Relaxed structures: NbCo9Al2

One point defect at a time was put into NbCo9Al2: Al vacancy; Co vacancy (site 2 of 4); Co vacancy (site 3 of 4). The perfect cell has 48 atoms. Its lattice was held, and the atoms relaxed.

NbCo9Al2 (P4/mmm), spin-polarized, relaxed in PBEsol:
{"group": "P4/mmm", "cell": {"a": 3.619, "c": 10.252}, "sites": [["Al", "2g", 0, 0, 0.3373], ["Co", "1c", 0.5, 0.5, 0], ["Co", "2e", 0, 0.5, 0.5], ["Co", "2h", 0.5, 0.5, 0.3373], ["Co", "4i", 0, 0.5, 0.1752], ["Nb", "1a", 0, 0, 0]]}

A neutral Al vacancy in NbCo9Al2 (P4/mmm), 48-atom cell, spin-polarized, relaxed in PBEsol:
{"group": "I4mm", "cell": {"a": 7.238, "c": 20.504}, "sites": [["Al", "2a", 0, 0, 0.3335], ["Al", "2a", 0, 0, 0.6691], ["Al", "2a", 0, 0, 0.831], ["Al", "4b", 0, 0.5, 0.1685], ["Al", "4b", 0, 0.5, 0.3289], ["Co", "8c", 0.247, 0.247, 0.1683], ["Co", "8c", 0.2487, 0.2487, 0.3308], ["Co", "8c", 0.2491, 0.2491, 0.0008], ["Co", "8d", 0, 0.2383, 0.246], ["Co", "8d", 0, 0.2393, 0.0915], ["Co", "8d", 0, 0.2496, 0.5881], ["Co", "8d", 0, 0.2506, 0.7494], ["Co", "8d", 0, 0.2521, 0.9121], ["Co", "8d", 0, 0.253, 0.4131], ["Nb", "2a", 0, 0, 0.4996], ["Nb", "2a", 0, 0, 0.9983], ["Nb", "4b", 0, 0.5, 0.0022]]}

A neutral Co vacancy (site 2 of 4) in NbCo9Al2 (P4/mmm), 48-atom cell, spin-polarized, relaxed in PBEsol:
{"group": "Immm", "cell": {"a": 7.238, "b": 7.238, "c": 20.504}, "sites": [["Al", "8m", 0.2387, 0, 0.0771], ["Al", "8m", 0.2489, 0, 0.4174], ["Co", "2b", 0, 0.5, 0.5], ["Co", "2c", 0, 0, 0.5], ["Co", "2d", 0, 0.5, 0], ["Co", "4i", 0, 0, 0.1616], ["Co", "4i", 0, 0, 0.3373], ["Co", "4j", 0, 0.5, 0.1618], ["Co", "4j", 0, 0.5, 0.34], ["Co", "8l", 0, 0.2499, 0.2503], ["Co", "8l", 0, 0.2515, 0.0789], ["Co", "8l", 0, 0.2522, 0.418], ["Co", "8n", 0.2461, 0.2436, 0.5], ["Co", "16o", 0.2485, 0.2472, 0.1619], ["Nb", "8m", 0.2496, 0.5, 0.2496]]}

A neutral Co vacancy (site 3 of 4) in NbCo9Al2 (P4/mmm), 48-atom cell, spin-polarized, relaxed in PBEsol:
{"group": "I4mm", "cell": {"a": 7.238, "c": 20.504}, "sites": [["Al", "8c", 0.2465, 0.2465, 0.4186], ["Al", "8c", 0.2491, 0.2491, 0.0813], ["Co", "2a", 0, 0, 0.0818], ["Co", "2a", 0, 0, 0.2507], ["Co", "2a", 0, 0, 0.5818], ["Co", "2a", 0, 0, 0.75], ["Co", "2a", 0, 0, 0.9184], ["Co", "4b", 0, 0.5, 0.0796], ["Co", "4b", 0, 0.5, 0.2512], ["Co", "4b", 0, 0.5, 0.4189], ["Co", "8d", 0, 0.2472, 0.5001], ["Co", "8d", 0, 0.2486, 0.3375], ["Co", "8d", 0, 0.2493, 0.9991], ["Co", "8d", 0, 0.2494, 0.8382], ["Co", "8d", 0, 0.2508, 0.1626], ["Co", "8d", 0, 0.2512, 0.6625], ["Nb", "8c", 0.2496, 0.2496, 0.75]]}
